Relaxed structures: W3B2

Films of W3B2 with (101) faces were cut to different thicknesses. Each has the bulk's composition, and bare surfaces. The in-plane lattice was held at the bulk's, and all atoms relaxed.

The (101) surface of W3B2 (P4/mbm), 5.6 Å film, relaxed in r2SCAN:
20
Lattice="6.0308 0 0 0 6.8062 0 0 0 18.1148" pbc="T T F"
W 4.033 5.104 6.704
B 0.719 2.074 6.801
W 3.012 2.75 6.995
B 5.411 3.257 7.147
W 1.863 0.312 7.587
W 5.056 1.099 7.846
B 2.307 4.802 8.049
W 6.021 5.345 8.311
B 3.67 6.004 8.648
W 1.077 2.966 8.87
W 4.092 3.603 9.245
B 0.654 0.566 9.467
W 3.006 1.225 9.804
B 5.323 1.767 10.066
W 2.041 5.47 10.269
W 4.878 6.258 10.528
B 2.396 3.312 10.967
W 6.028 3.82 11.12
B 3.735 4.495 11.314
W 1.017 1.466 11.411

The (101) surface of W3B2 (P4/mbm), 5.6 Å film, relaxed in PBEsol:
20
Lattice="6.0162 0 0 0 6.7867 0 0 0 18.1148" pbc="T T F"
W 4.025 5.092 6.71
B 0.717 2.076 6.809
W 3.003 2.736 6.999
B 5.397 3.251 7.168
W 1.86 0.317 7.588
W 5.038 1.093 7.85
B 2.3 4.788 8.05
W 6.011 5.329 8.311
B 3.66 5.994 8.65
W 1.077 2.953 8.873
W 4.085 3.598 9.242
B 0.652 0.557 9.465
W 3.003 1.222 9.803
B 5.308 1.762 10.065
W 2.03 5.458 10.265
W 4.868 6.234 10.527
B 2.389 3.299 10.947
W 6.011 3.815 11.115
B 3.725 4.475 11.306
W 1.017 1.459 11.404

The (101) surface of W3B2 (P4/mbm), 7.0 Å film, relaxed in r2SCAN:
25
Lattice="6.0308 0 0 0 6.8062 0 0 0 19.5064" pbc="T T F"
W 4.041 5.087 6.675
B 0.732 2.1 6.836
W 3.03 2.745 6.999
B 5.403 3.252 7.148
W 1.836 0.314 7.559
W 5.044 1.115 7.882
B 2.28 4.807 7.985
W 6.025 5.352 8.253
B 3.65 5.988 8.641
W 1.083 2.986 8.912
W 4.042 3.698 9.255
B 0.679 0.605 9.483
W 3.015 1.219 9.753
B 5.352 1.833 10.023
W 1.988 5.547 10.251
W 4.948 6.258 10.594
B 2.381 3.256 10.865
W 0.006 3.892 11.253
B 3.751 4.438 11.522
W 0.987 1.324 11.624
W 4.194 2.125 11.947
B 0.628 5.992 12.358
W 3.001 6.5 12.507
B 5.298 0.338 12.671
W 1.99 4.157 12.832

The (101) surface of W3B2 (P4/mbm), 7.0 Å film, relaxed in PBEsol:
25
Lattice="6.0162 0 0 0 6.7867 0 0 0 19.5064" pbc="T T F"
W 4.025 5.079 6.685
B 0.732 2.101 6.848
W 3.019 2.729 7.009
B 5.383 3.25 7.176
W 1.84 0.313 7.562
W 5.031 1.108 7.887
B 2.27 4.789 7.992
W 6.012 5.337 8.254
B 3.641 5.979 8.647
W 1.079 2.977 8.918
W 4.038 3.693 9.258
B 0.68 0.602 9.483
W 3.008 1.216 9.753
B 5.336 1.83 10.024
W 1.979 5.525 10.249
W 4.938 6.241 10.589
B 2.375 3.239 10.859
W 0.004 3.881 11.253
B 3.746 4.429 11.514
W 0.985 1.323 11.619
W 4.177 2.118 11.945
B 0.633 5.968 12.331
W 2.997 6.489 12.498
B 5.284 0.33 12.659
W 1.992 4.139 12.821

The (101) surface of W3B2 (P4/mbm), 8.4 Å film, relaxed in r2SCAN:
30
Lattice="6.0308 0 0 0 6.8062 0 0 0 20.8981" pbc="T T F"
W 4.044 5.115 6.71
B 0.745 2.093 6.814
W 3.039 2.728 6.99
B 5.406 3.268 7.145
W 1.845 0.29 7.562
W 5.053 1.143 7.864
B 2.278 4.804 7.968
W 6.027 5.349 8.282
B 3.673 6.016 8.661
W 1.088 2.992 8.866
W 4.042 3.715 9.288
B 0.677 0.613 9.455
W 3.006 1.229 9.705
B 5.363 1.829 10.028
W 1.96 5.546 10.283
W 4.976 6.374 10.616
B 2.348 3.285 10.87
W 6.021 3.884 11.193
B 3.693 4.501 11.443
W 1.026 1.399 11.61
W 4.103 2.121 12.032
B 0.657 5.904 12.237
W 3.012 6.571 12.616
B 5.294 0.309 12.93
W 2.038 3.971 13.035
W 4.861 4.824 13.336
B 2.39 1.845 13.754
W 0.023 2.386 13.908
B 3.761 3.021 14.084
W 1.029 6.805 14.188

The (101) surface of W3B2 (P4/mbm), 8.4 Å film, relaxed in PBEsol:
30
Lattice="6.0162 0 0 0 6.7867 0 0 0 20.8981" pbc="T T F"
W 4.031 5.1 6.723
B 0.745 2.093 6.827
W 3.028 2.712 7.001
B 5.387 3.264 7.174
W 1.849 0.29 7.566
W 5.044 1.133 7.873
B 2.269 4.788 7.98
W 6.014 5.334 8.29
B 3.664 6.007 8.672
W 1.082 2.983 8.873
W 4.034 3.709 9.29
B 0.68 0.61 9.457
W 2.997 1.229 9.706
B 5.348 1.826 10.031
W 1.957 5.531 10.285
W 4.965 6.355 10.613
B 2.34 3.273 10.867
W 6.005 3.87 11.192
B 3.688 4.488 11.441
W 1.026 1.39 11.608
W 4.09 2.116 12.025
B 0.656 5.879 12.227
W 3.006 6.551 12.608
B 5.277 0.311 12.918
W 2.036 3.966 13.026
W 4.857 4.809 13.332
B 2.379 1.835 13.724
W 0.02 2.387 13.897
B 3.753 3.006 14.072
W 1.023 6.785 14.175

The (101) surface of W3B2 (P4/mbm), 9.7 Å film, relaxed in r2SCAN:
35
Lattice="6.0308 0 0 0 6.8062 0 0 0 22.2898" pbc="T T F"
W 4.043 5.107 6.697
B 0.754 2.096 6.809
W 3.045 2.73 6.975
B 5.412 3.268 7.133
W 1.85 0.298 7.558
W 5.062 1.14 7.865
B 2.271 4.803 7.953
W 0.001 5.353 8.26
B 3.682 6.024 8.658
W 1.097 2.983 8.865
W 4.019 3.74 9.28
B 0.683 0.625 9.46
W 3.026 1.232 9.714
B 5.354 1.859 10.031
W 1.961 5.562 10.249
W 4.984 6.374 10.635
B 2.343 3.298 10.839
W 0 3.894 11.145
B 3.688 4.491 11.451
W 1.047 1.414 11.655
W 4.07 2.226 12.041
B 0.677 5.93 12.259
W 3.005 6.557 12.575
B 5.348 0.358 12.83
W 2.012 4.049 13.01
W 4.934 4.806 13.425
B 2.349 1.764 13.632
W 6.03 2.436 14.03
B 3.759 2.986 14.337
W 0.969 6.649 14.424
W 4.18 0.684 14.732
B 0.619 4.521 15.157
W 2.986 5.059 15.315
B 5.277 5.693 15.481
W 1.988 2.681 15.592

The (101) surface of W3B2 (P4/mbm), 9.7 Å film, relaxed in PBEsol:
35
Lattice="6.0162 0 0 0 6.7867 0 0 0 22.2898" pbc="T T F"
W 4.03 5.093 6.714
B 0.754 2.093 6.824
W 3.035 2.712 6.989
B 5.393 3.262 7.167
W 1.855 0.296 7.566
W 5.053 1.128 7.877
B 2.261 4.784 7.966
W 0.003 5.337 8.273
B 3.676 6.015 8.671
W 1.092 2.972 8.873
W 4.009 3.733 9.283
B 0.686 0.623 9.465
W 3.018 1.229 9.721
B 5.338 1.857 10.037
W 1.957 5.544 10.252
W 4.975 6.358 10.634
B 2.333 3.285 10.84
W 0 3.883 11.145
B 3.683 4.481 11.45
W 1.041 1.408 11.656
W 4.059 2.223 12.038
B 0.679 5.909 12.253
W 2.998 6.537 12.569
B 5.33 0.357 12.825
W 2.007 4.033 13.007
W 4.925 4.795 13.416
B 2.34 1.751 13.618
W 6.013 2.43 14.016
B 3.755 2.982 14.324
W 0.963 6.638 14.413
W 4.161 0.684 14.724
B 0.623 4.504 15.123
W 2.982 5.054 15.301
B 5.262 5.674 15.466
W 1.986 2.673 15.576
